Relaxed structures from a DFT study of an O vacancy near the interface of amorphous Al2O3 on amorphous InGaZn4O7

They can include metastable forms and reference structures, such as a clean host or a free molecule. Learned potentials proposed many of the starting structures, and made any amorphous part.

A periodic cell (Al52Ga11In11O154Zn44, charge +1, net moment 1 μB), relaxed in r2SCAN:
272
Lattice="11 0 0 0 11 0 0 0 25.5228" pbc="T T T"
O 2.196 0.312 0.018
Zn 3.582 4.409 0.044
Al 3.643 1.339 0.058
Zn 0.562 1.32 0.173
O 5.59 3.965 0.159
O 8.533 7.633 0.226
Al 10.677 4.575 0.325
Zn 2.263 6.965 0.371
Zn 10.52 7.898 0.405
Zn 5.13 8.632 0.398
Ga 6.685 0.458 0.526
In 7.398 5.693 0.511
O 7.013 9.674 0.607
O 3.253 8.841 0.774
Zn 8.63 2.324 1.414
O 2.997 5.6 1.45
O 6.045 7.121 1.464
O 3.984 1.88 1.714
O 10.446 1.604 1.813
O 6.914 1.371 2.118
O 7.76 4.068 2.051
O 10.848 4.496 2.118
O 0.929 7.657 2.055
In 7.777 8.362 2.149
In 5.715 3.187 2.286
Zn 4.441 6.522 2.416
Zn 1.323 5.752 2.577
Zn 2.413 8.94 2.586
O 9.513 9.501 2.835
Zn 10.75 10.973 2.807
O 8.986 6.774 2.977
Ga 3.062 0.969 3.066
Zn 0.365 2.819 3.131
O 1.693 10.685 3.077
O 4.879 4.871 3.346
Zn 10.535 7.88 3.485
In 8.979 4.819 3.613
O 3.772 7.922 3.638
O 6.933 9.527 3.651
O 4.437 0.024 3.832
O 2.18 2.459 3.805
Zn 6.359 0.624 3.862
O 5.652 2.521 4.38
O 1.928 5.485 4.447
Zn 5.222 8.991 4.473
Ga 8.646 9.979 4.535
O 10.165 3.339 4.656
In 3.396 3.898 4.689
O 10.271 0.113 4.814
Zn 5.767 5.744 4.835
O 0.82 8.29 4.922
Zn 2.565 7.318 5.088
O 7.702 5.23 5.318
Zn 0.999 10.282 5.264
O 7.685 0.34 5.399
O 9.034 8.386 5.465
O 6.17 7.423 5.644
Zn 4.295 0.573 5.701
In 0.369 4.787 5.78
Zn 9.423 1.522 5.929
Ga 7.909 7.005 6.048
O 4.692 4.644 6.098
O 2.44 0.268 6.15
In 6.462 3.242 6.206
O 4.99 9.795 6.239
O 1.89 3.604 6.654
In 10.68 8.005 6.762
O 3.214 7.751 6.851
Zn 6.602 10.795 6.934
Zn 1.54 1.677 6.997
O 5.398 1.481 7.051
O 8.205 2.474 7.128
Zn 5.262 8.204 7.336
O 0.531 6.192 7.442
O 0.757 9.599 7.413
Zn 2.839 9.648 7.391
O 10.725 1.537 7.572
O 8.766 7.112 7.744
Zn 4.683 5.119 7.984
O 6.256 4.042 8.229
Zn 2.332 6.795 8.239
O 6.715 9.584 8.424
Zn 9.716 2.92 8.516
Ga 1.992 3.835 8.533
Zn 4.245 1.199 8.592
O 5.585 6.757 8.567
Zn 0.081 10.922 8.653
Zn 7.007 2.347 8.793
O 2.567 2.118 8.891
O 3.842 10.314 8.932
Zn 7.255 5.62 8.965
Zn 10.25 5.746 8.983
O 3.119 5.14 9.127
O 8.795 4.51 9.324
In 8.29 8.59 9.348
O 0.405 4.024 9.408
O 9.556 10.198 9.67
O 5.716 1.384 9.946
O 2.332 7.753 9.851
O 8.578 2.07 10.057
Zn 5.668 10.246 10.086
O 10.411 7.181 10.267
O 1.168 10.994 10.277
Zn 5.483 7.278 10.424
O 7.502 7.042 10.479
In 2.836 9.619 10.702
Ga 8.584 0.402 10.808
In 2.159 1.713 10.995
Ga 8.434 3.69 11.11
Ga 1.061 7.284 11.067
Zn 3.455 5.12 11.237
O 7.278 10.216 11.224
O 6.608 3.933 11.312
O 4.759 8.855 11.26
Ga 5.42 2.496 11.382
Zn 0.425 4.402 11.378
Zn 10.793 10.02 11.439
O 3.716 3.2 11.495
O 3.508 0.324 11.802
O 9.62 4.941 11.834
Zn 8.983 6.936 11.779
O 1.697 5.785 12.037
O 4.925 6.142 11.965
O 1.195 8.832 12.052
O 9.747 0.439 12.211
O 0.724 2.67 12.161
O 9.413 8.657 12.642
Zn 6.47 5.313 12.768
O 8.444 2.655 12.86
Zn 4.735 7.85 13.001
Zn 7.755 9.588 13.013
O 5.66 1.614 13.095
Ga 10.179 2.007 13.149
Al 4.141 0.532 13.406
O 8.009 6.23 13.604
Zn 0.014 8.584 13.702
Zn 9.669 5.269 13.8
O 3.002 7.534 13.87
Al 1.997 6.074 14.023
Ga 7.111 2.425 14.103
Zn 1.582 2.672 14.148
Zn 4.309 3.278 14.052
O 6.355 8.325 14.091
O 2.711 4.426 14.21
O 0.207 6.661 14.211
O 3.216 1.669 14.275
O 6.178 4.073 14.316
O 4.234 9.979 14.321
O 0.222 1.228 14.396
O 10.496 3.697 14.39
O 7.211 10.647 14.576
O 1.241 9.617 14.839
Al 2.862 8.918 14.94
Al 7.579 7.311 14.968
Al 5.797 9.761 15.241
Al 0.365 10.99 15.552
O 7.801 1.891 15.745
O 9.066 7.805 15.832
O 9.709 10.408 15.938
Al 8.13 0.181 15.958
Al 5.888 4.774 16.048
O 4.336 5.693 15.988
O 1.806 6.008 15.97
Al 0.164 6.71 16.044
O 4.586 3.247 16.14
Al 10.744 3.752 16.11
Al 2.949 4.438 16.13
O 1.484 3.245 16.245
O 6.814 6.37 16.217
O 5.329 0.155 16.537
O 10.096 5.399 16.573
O 3.193 8.41 16.585
O 6.401 8.903 16.682
O 7.387 4.144 16.974
Al 9.729 8.959 16.967
O 0.891 0.525 17.063
Al 4.829 1.78 17.085
O 0.33 8.186 17.067
O 9.84 2.841 17.247
Al 3.508 6.494 17.392
Al 1.607 1.988 17.523
Al 7.948 2.514 17.523
Al 8.541 5.356 17.531
O 7.739 0.036 17.712
Al 6.423 7.455 17.781
Al 1.923 8.648 17.823
O 3.279 1.525 17.92
O 3.056 4.727 17.913
Al 6.086 10.247 17.962
O 6.152 2.322 18.192
O 5.024 6.549 18.415
O 7.781 6.593 18.556
O 2.419 7.191 18.62
O 9.468 9.43 18.665
O 2.217 10.031 18.835
O 1.085 2.932 18.92
O 8.767 1.903 19.114
Al 10.187 3.062 19.107
O 9.175 4.572 19.087
O 5.978 8.818 19.057
Al 8.937 0.141 19.243
Al 3.326 0.341 19.239
O 5.085 0.118 19.317
Al 2.498 4.177 19.463
Al 5.733 3.087 19.708
O 6.448 4.681 20.047
O 3.928 3.094 20.078
O 1.131 5.281 20.072
Al 8.183 5.618 20.14
Al 5.188 5.925 20.059
O 0.723 8.402 20.143
Al 9.996 8.507 20.064
O 10.679 0.241 20.264
Al 2.016 6.954 20.326
Al 1.189 10.133 20.416
O 9.325 6.997 20.463
Al 5.03 8.647 20.548
O 3.567 5.574 20.625
O 7.757 10.79 20.565
Al 6.102 0.331 20.846
O 2.454 0.421 20.788
O 10.526 3.01 20.955
O 3.302 8.341 20.971
O 5.886 2.051 21.136
O 5.854 7.16 21.163
Al 0.574 4.34 21.423
Al 10.75 1.407 21.679
O 9.53 9.179 21.661
O 5.306 9.972 21.664
Al 4.224 2.607 21.818
O 2.192 3.738 22.046
O 8.388 5.52 22.009
O 1.829 6.636 22.138
Al 9.038 7.271 22.192
Al 8.395 10.454 22.244
O 0.966 10.05 22.357
O 9.25 1.087 22.547
Al 3.284 5.331 22.491
Al 2.36 0.301 22.58
Al 2.969 8.067 22.743
O 3.964 1.138 22.785
O 4.694 4.057 22.78
O 6.844 0.303 23.014
O 1.078 1.595 22.955
O 10.799 4.801 22.965
Al 5.963 7.224 23.038
O 7.641 7.904 23.014
O 4.206 6.826 23.139
Al 8.975 4.54 23.309
O 10.438 7.479 23.291
O 7.557 3.344 23.371
Al 10.619 9.3 23.367
Al 5.083 10.557 23.394
O 3.268 9.839 23.496
Al 7.912 1.631 23.561
Al 0.828 6.345 23.66
Al 1.673 3.251 23.782
Al 6.03 4.175 23.919
O 8.957 9.901 23.925
O 2.293 5.082 24.087
O 6.504 5.845 24.102
O 5.769 8.843 24.101
O 1.948 7.857 24.235
Al 7.705 8.828 24.577
O 3.061 2.741 24.778
Al 2.138 9.564 25.013
O 5.076 0.4 25.107
O 0.414 3.158 25.104
O 9.06 4.701 25.101
O 0.308 9.539 25.08
O 8.035 1.464 25.288
O 0.345 6.141 25.429

A periodic cell (Al52Ga11In11O154Zn44, charge +2), relaxed in r2SCAN:
272
Lattice="11 0 0 0 11 0 0 0 25.5228" pbc="T T T"
O 2.192 0.316 0.035
Al 3.638 1.347 0.044
Zn 3.577 4.412 0.025
Zn 0.576 1.354 0.148
O 5.567 3.956 0.125
Al 10.668 4.603 0.299
Zn 2.309 6.957 0.337
O 8.544 7.641 0.261
Zn 10.54 7.912 0.393
Zn 5.141 8.647 0.413
Ga 6.678 0.466 0.519
In 7.383 5.703 0.466
O 7.017 9.684 0.638
O 3.257 8.839 0.763
Zn 8.638 2.367 1.353
O 3.01 5.601 1.451
O 6.061 7.127 1.466
O 3.98 1.893 1.7
O 10.45 1.67 1.805
O 7.755 4.076 1.951
O 6.888 1.414 2.114
O 10.816 4.537 2.095
O 0.932 7.676 2.065
In 5.697 3.201 2.245
In 7.789 8.345 2.185
Zn 4.474 6.493 2.429
Zn 1.322 5.769 2.543
Zn 2.442 8.953 2.569
Zn 10.771 0.023 2.744
O 9.522 9.562 2.828
Ga 3.065 0.98 3.053
Zn 0.398 2.887 3.107
O 9.005 6.818 3.131
O 1.684 10.689 3.083
O 4.974 4.86 3.332
Zn 10.558 7.945 3.481
In 8.932 4.809 3.559
O 3.78 7.898 3.625
Zn 6.293 0.534 3.743
O 6.944 9.516 3.678
O 4.406 10.897 3.723
O 2.177 2.478 3.784
O 1.962 5.479 4.417
Zn 5.189 9.002 4.449
O 5.237 2.383 4.484
Ga 8.681 10.135 4.475
In 3.519 3.866 4.636
O 10.318 3.595 4.684
O 10.313 0.263 4.78
Zn 5.983 5.726 4.881
O 0.832 8.337 4.926
O 7.526 4.595 5.042
Zn 2.563 7.312 5.047
Zn 1.047 10.362 5.184
O 7.635 0.48 5.271
Zn 4.361 0.697 5.587
O 9.095 8.71 5.588
O 6.275 7.422 5.685
In 0.575 4.737 5.817
Zn 9.434 1.486 6.019
O 2.517 0.329 6.085
O 4.717 4.723 6.073
In 6.47 3.171 6.169
O 4.926 9.801 6.233
Ga 7.755 7.96 6.591
O 2.016 3.567 6.723
O 3.151 7.74 6.834
In 10.757 8.108 6.781
Zn 6.589 10.794 6.841
Zn 1.582 1.659 6.995
O 5.484 1.422 7.128
O 8.235 2.414 7.189
O 0.522 6.179 7.317
Zn 5.094 8.101 7.253
Zn 2.923 9.719 7.324
O 0.864 9.684 7.436
O 10.787 1.574 7.614
O 8.995 7.249 7.823
O 7.178 9.26 7.847
Zn 4.68 5.099 7.948
O 6.233 4 8.227
Zn 2.324 6.75 8.229
Zn 9.721 2.947 8.533
Zn 4.27 1.15 8.609
Ga 2.032 3.787 8.601
O 5.563 6.765 8.57
Zn 0.153 10.963 8.7
Zn 7.001 2.315 8.778
Zn 10.203 5.814 8.927
O 2.608 2.082 8.976
Zn 7.17 5.554 9.041
O 3.915 10.26 8.957
O 3.136 5.136 9.141
O 8.789 4.542 9.324
O 0.403 4.09 9.366
In 8.384 8.615 9.502
O 9.612 10.264 9.702
O 2.249 7.72 9.825
O 5.73 1.408 10.011
O 8.578 2.098 10.078
O 10.364 7.201 10.283
O 1.199 0.02 10.367
Zn 5.474 7.313 10.422
O 7.476 7.037 10.488
Zn 5.446 10.481 10.595
In 2.783 9.568 10.657
Ga 8.584 0.428 10.796
In 2.232 1.71 11.094
Ga 8.447 3.718 11.116
Ga 1.009 7.276 11.086
O 7.301 10.134 11.093
Zn 3.435 5.165 11.236
O 6.623 4.005 11.29
Zn 0.419 4.398 11.346
O 4.692 8.817 11.318
Ga 5.444 2.583 11.401
O 3.731 3.243 11.537
Zn 10.8 10.077 11.512
O 3.69 0.281 11.722
O 9.633 4.953 11.848
Zn 8.955 6.905 11.813
O 1.673 5.787 12.038
O 4.921 6.149 11.964
O 0.683 2.656 12.121
O 1.181 8.832 12.055
O 9.641 0.417 12.28
O 9.402 8.654 12.624
Zn 6.465 5.343 12.781
O 8.432 2.7 12.865
Zn 7.787 9.616 13.014
O 5.691 1.619 13.081
Zn 4.722 7.807 13.052
Ga 10.152 2.015 13.155
Al 4.18 0.534 13.391
O 8.012 6.234 13.617
Zn 10.992 8.577 13.716
Zn 9.669 5.263 13.82
O 2.979 7.538 13.882
Zn 4.275 3.303 14.024
Al 1.974 6.081 14.042
O 3.158 1.69 14.091
Ga 7.106 2.451 14.115
O 6.354 8.336 14.082
Zn 1.531 2.707 14.159
O 2.678 4.434 14.212
O 0.188 6.664 14.216
O 6.153 4.085 14.305
O 4.226 9.998 14.323
O 0.219 1.212 14.365
O 10.5 3.686 14.401
O 7.197 10.661 14.554
O 1.224 9.622 14.83
Al 2.847 8.932 14.941
Al 7.574 7.325 14.976
Al 5.791 9.767 15.241
Al 0.347 10.994 15.544
O 7.796 1.899 15.738
O 9.073 7.806 15.827
O 9.69 10.409 15.923
Al 8.115 0.189 15.95
Al 5.876 4.785 16.041
O 4.318 5.685 15.982
O 1.786 6.011 15.977
O 4.547 3.222 16.102
Al 10.735 3.756 16.128
Al 2.934 4.433 16.134
Al 0.144 6.72 16.055
O 1.473 3.238 16.248
O 6.787 6.384 16.206
O 5.326 0.164 16.529
O 10.081 5.4 16.57
O 3.187 8.424 16.582
O 6.426 8.92 16.673
O 7.376 4.15 16.959
Al 9.72 8.97 16.969
O 0.874 0.53 17.052
Al 4.816 1.785 17.089
O 0.322 8.201 17.066
O 9.824 2.841 17.252
Al 3.498 6.492 17.392
Al 1.591 1.985 17.535
Al 7.934 2.515 17.526
Al 8.533 5.353 17.536
O 7.731 0.065 17.707
Al 6.414 7.465 17.776
Al 1.917 8.659 17.823
O 3.266 1.524 17.916
O 3.051 4.725 17.91
Al 6.086 10.262 17.962
O 6.136 2.343 18.183
O 5.016 6.553 18.406
O 7.773 6.602 18.544
O 2.41 7.198 18.612
O 9.453 9.445 18.662
O 2.211 10.043 18.831
O 1.069 2.938 18.922
O 5.961 8.826 19.042
O 8.746 1.917 19.125
Al 10.171 3.069 19.115
O 9.164 4.581 19.088
Al 8.93 0.155 19.247
Al 3.325 0.347 19.241
O 5.085 0.132 19.314
Al 2.492 4.186 19.465
Al 5.724 3.099 19.707
O 6.441 4.694 20.042
O 3.919 3.099 20.071
O 1.123 5.293 20.062
Al 8.172 5.632 20.137
Al 5.182 5.937 20.055
O 0.712 8.413 20.133
Al 9.985 8.522 20.061
O 10.671 0.253 20.259
Al 2.004 6.966 20.318
Al 1.183 10.143 20.412
O 9.308 7.015 20.458
Al 5.021 8.659 20.54
O 3.56 5.585 20.616
O 7.749 10.792 20.564
O 2.448 0.433 20.786
Al 6.098 0.341 20.852
O 10.512 3.022 20.96
O 3.292 8.355 20.958
O 5.879 2.062 21.133
O 5.852 7.175 21.156
Al 0.567 4.353 21.413
Al 10.743 1.415 21.678
O 9.524 9.189 21.664
O 5.298 9.978 21.662
Al 4.212 2.613 21.81
O 2.183 3.749 22.034
O 8.38 5.53 22.001
O 1.823 6.65 22.129
Al 9.032 7.281 22.192
Al 8.386 10.459 22.246
O 0.961 10.059 22.352
O 9.245 1.09 22.545
Al 3.28 5.347 22.479
Al 2.355 0.311 22.576
Al 2.96 8.085 22.73
O 3.958 1.148 22.785
O 4.681 4.067 22.762
O 6.834 0.313 23.005
O 1.071 1.603 22.955
O 10.801 4.818 22.955
Al 5.956 7.243 23.033
O 7.642 7.904 23.034
O 4.199 6.847 23.128
Al 8.978 4.543 23.285
O 10.432 7.491 23.292
O 7.554 3.352 23.36
Al 10.613 9.313 23.363
Al 5.078 10.564 23.392
Al 7.903 1.639 23.548
O 3.263 9.852 23.494
Al 0.825 6.362 23.649
Al 1.663 3.267 23.765
Al 6.02 4.177 23.893
O 8.95 9.91 23.931
O 2.295 5.097 24.078
O 6.48 5.851 24.085
O 5.773 8.859 24.112
O 1.944 7.87 24.226
Al 7.707 8.836 24.596
O 3.037 2.743 24.771
Al 2.136 9.572 25.01
O 5.072 0.407 25.104
O 0.402 3.182 25.086
O 9.062 4.732 25.067
O 0.307 9.554 25.076
O 8.026 1.463 25.278
O 0.362 6.16 25.426

A periodic cell (Al52Ga11In11O154Zn44, charge +2), relaxed in r2SCAN:
272
Lattice="11 0 0 0 11 0 0 0 25.5228" pbc="T T T"
Zn 3.589 4.421 0.022
O 2.194 0.318 0.067
Al 3.639 1.349 0.064
O 5.596 3.973 0.145
Zn 0.568 1.342 0.174
O 8.53 7.652 0.211
Al 10.675 4.603 0.295
Zn 2.294 6.96 0.332
Zn 10.521 7.915 0.357
Zn 5.13 8.657 0.382
Ga 6.689 0.478 0.516
In 7.392 5.721 0.471
O 7.014 9.696 0.597
O 3.256 8.847 0.765
Zn 8.643 2.345 1.398
O 3.012 5.61 1.446
O 6.055 7.141 1.45
O 3.984 1.896 1.723
O 10.459 1.663 1.851
O 7.769 4.085 2.033
O 6.92 1.383 2.123
O 10.842 4.552 2.088
O 0.943 7.682 2.051
In 7.779 8.389 2.123
In 5.73 3.197 2.245
Zn 4.454 6.545 2.399
Zn 1.337 5.787 2.55
Zn 2.421 8.964 2.564
Zn 10.732 0.028 2.833
O 9.497 9.556 2.834
O 9.017 6.839 2.963
Ga 3.047 0.977 3.059
Zn 0.4 2.916 3.103
O 1.671 10.694 3.11
O 4.944 4.898 3.315
Zn 10.558 7.953 3.448
In 8.97 4.892 3.553
O 3.767 7.93 3.626
O 6.911 9.526 3.639
O 4.415 0.022 3.828
Zn 6.325 0.616 3.843
O 2.182 2.483 3.802
O 5.594 2.534 4.374
O 1.972 5.478 4.428
Zn 5.217 8.975 4.478
Ga 8.611 9.972 4.525
O 10.289 3.646 4.647
In 3.499 3.872 4.612
Zn 5.826 5.739 4.83
O 10.24 0.114 4.858
O 0.801 8.275 4.939
Zn 2.571 7.334 5.072
Zn 0.996 10.278 5.247
O 7.775 5.285 5.306
O 7.63 0.302 5.426
O 9.025 8.396 5.458
Zn 4.259 0.548 5.697
O 6.164 7.424 5.664
In 0.562 4.736 5.818
Zn 9.348 1.321 6.112
O 4.719 4.651 6.072
Ga 7.904 7.037 6.078
O 2.416 0.25 6.155
In 6.421 3.185 6.229
O 4.927 9.758 6.245
O 1.975 3.539 6.717
In 10.653 8.048 6.782
O 3.189 7.707 6.852
Zn 6.536 10.745 6.956
O 5.357 1.444 7.051
Zn 1.54 1.628 7.064
O 8.186 2.458 7.143
O 0.463 6.155 7.333
Zn 5.243 8.172 7.356
O 0.764 9.599 7.436
Zn 2.842 9.618 7.393
O 10.713 1.511 7.624
O 8.806 7.148 7.746
Zn 4.65 5.1 7.961
O 6.204 3.992 8.236
Zn 2.306 6.758 8.234
O 6.677 9.526 8.427
Zn 4.233 1.173 8.622
Zn 9.72 2.913 8.556
Ga 2.006 3.788 8.599
O 5.564 6.715 8.577
Zn 0.094 10.889 8.708
Zn 7.005 2.334 8.826
O 2.542 2.067 8.944
O 3.823 10.288 8.942
Zn 7.178 5.55 9.043
Zn 10.185 5.757 8.96
O 3.104 5.132 9.133
O 8.762 4.492 9.32
O 0.377 4.051 9.374
In 8.266 8.578 9.391
O 9.534 10.191 9.665
O 2.261 7.754 9.812
O 5.714 1.358 9.957
O 8.573 2.057 10.073
Zn 5.64 10.218 10.104
O 10.377 7.177 10.245
O 1.15 10.972 10.332
Zn 5.455 7.25 10.433
O 7.476 7.008 10.488
In 2.813 9.588 10.715
Ga 8.566 0.382 10.812
In 2.155 1.678 11.061
Ga 8.423 3.674 11.135
Ga 1.024 7.27 11.057
O 7.276 10.162 11.203
O 6.593 3.931 11.293
Zn 3.437 5.105 11.277
O 4.731 8.822 11.261
Ga 5.411 2.485 11.387
Zn 0.405 4.396 11.365
O 3.705 3.185 11.48
Zn 10.768 10.005 11.484
O 3.534 0.292 11.795
O 9.607 4.938 11.83
Zn 8.961 6.919 11.793
O 1.675 5.776 12.02
O 4.912 6.124 11.979
O 0.688 2.665 12.142
O 1.179 8.803 12.056
O 9.703 0.422 12.233
O 9.408 8.646 12.633
Zn 6.462 5.302 12.776
O 8.429 2.658 12.863
Zn 4.732 7.834 13.018
Zn 7.753 9.582 13.019
O 5.66 1.603 13.091
Ga 10.162 1.998 13.156
Al 4.146 0.519 13.406
O 8.005 6.221 13.603
Zn 0.003 8.566 13.716
Zn 9.662 5.254 13.806
O 2.991 7.527 13.866
Al 1.983 6.071 14.03
Ga 7.099 2.417 14.11
Zn 4.299 3.274 14.064
O 6.357 8.322 14.088
O 3.198 1.669 14.23
Zn 1.563 2.677 14.159
O 2.698 4.423 14.199
O 0.192 6.645 14.205
O 6.168 4.065 14.314
O 4.231 9.971 14.323
O 0.232 1.206 14.371
O 10.485 3.675 14.392
O 7.204 10.651 14.568
O 1.234 9.605 14.838
Al 2.856 8.91 14.939
Al 7.58 7.307 14.969
Al 5.796 9.76 15.241
Al 0.361 10.983 15.546
O 7.801 1.891 15.741
O 9.078 7.797 15.82
O 9.702 10.402 15.928
Al 8.127 0.182 15.953
Al 5.881 4.774 16.049
O 4.328 5.691 15.979
O 1.791 6.006 15.962
Al 0.146 6.708 16.043
O 4.572 3.242 16.134
Al 10.733 3.747 16.114
Al 2.938 4.442 16.129
O 1.475 3.244 16.241
O 6.809 6.37 16.215
O 5.326 0.156 16.531
O 10.083 5.391 16.564
O 3.192 8.404 16.583
O 6.421 8.909 16.677
O 7.379 4.14 16.972
Al 9.726 8.959 16.964
O 0.881 0.527 17.054
Al 4.822 1.78 17.087
O 0.325 8.184 17.066
O 9.832 2.833 17.249
Al 3.509 6.499 17.388
Al 1.596 1.988 17.523
Al 7.939 2.508 17.526
Al 8.532 5.353 17.528
O 7.737 0.054 17.709
Al 6.423 7.46 17.779
Al 1.918 8.647 17.82
O 3.269 1.528 17.915
O 3.051 4.733 17.906
Al 6.088 10.254 17.956
O 6.144 2.327 18.191
O 5.025 6.551 18.407
O 7.781 6.6 18.55
O 2.421 7.194 18.617
O 9.461 9.438 18.659
O 2.213 10.035 18.826
O 1.077 2.938 18.917
O 5.971 8.824 19.048
O 8.756 1.913 19.124
Al 10.178 3.067 19.108
O 9.172 4.578 19.084
Al 8.936 0.15 19.241
Al 3.322 0.344 19.229
O 5.08 0.124 19.305
Al 2.49 4.182 19.453
Al 5.728 3.1 19.704
O 6.445 4.693 20.047
O 3.922 3.108 20.072
O 1.131 5.288 20.068
Al 8.182 5.627 20.134
Al 5.185 5.937 20.055
O 0.72 8.408 20.135
Al 9.994 8.515 20.055
O 10.677 0.25 20.257
Al 2.013 6.961 20.32
Al 1.187 10.14 20.406
O 9.322 7.007 20.458
Al 5.024 8.664 20.541
O 3.565 5.589 20.625
O 7.75 10.797 20.56
Al 6.096 0.344 20.827
O 2.452 0.433 20.778
O 10.523 3.02 20.957
O 3.297 8.36 20.966
O 5.878 2.06 21.131
O 5.847 7.177 21.157
Al 0.574 4.348 21.418
Al 10.75 1.414 21.673
O 9.529 9.19 21.655
O 5.302 9.991 21.658
Al 4.216 2.618 21.809
O 2.19 3.747 22.048
O 8.384 5.532 22.005
O 1.827 6.649 22.133
Al 9.034 7.284 22.184
Al 8.389 10.466 22.236
O 0.968 10.058 22.345
O 9.25 1.094 22.541
Al 3.283 5.346 22.484
Al 2.36 0.312 22.567
Al 2.963 8.088 22.733
O 3.959 1.154 22.785
O 4.687 4.066 22.776
O 6.843 0.314 23.025
O 1.077 1.6 22.958
O 10.803 4.814 22.963
Al 5.955 7.243 23.024
O 7.636 7.917 23.005
O 4.199 6.846 23.138
Al 8.979 4.547 23.291
O 10.431 7.495 23.29
Al 10.616 9.319 23.349
O 7.561 3.353 23.363
Al 5.081 10.582 23.385
O 3.263 9.863 23.5
Al 7.917 1.64 23.555
Al 0.825 6.364 23.644
Al 1.669 3.258 23.775
Al 6.033 4.182 23.896
O 8.956 9.916 23.917
O 2.296 5.098 24.088
O 6.49 5.857 24.084
O 5.768 8.863 24.093
O 1.942 7.878 24.226
Al 7.699 8.849 24.559
O 3.046 2.747 24.788
Al 2.135 9.581 25.01
O 5.074 0.419 25.111
O 0.405 3.17 25.099
O 9.057 4.724 25.084
O 0.305 9.565 25.068
O 8.044 1.483 25.288
O 0.355 6.165 25.418
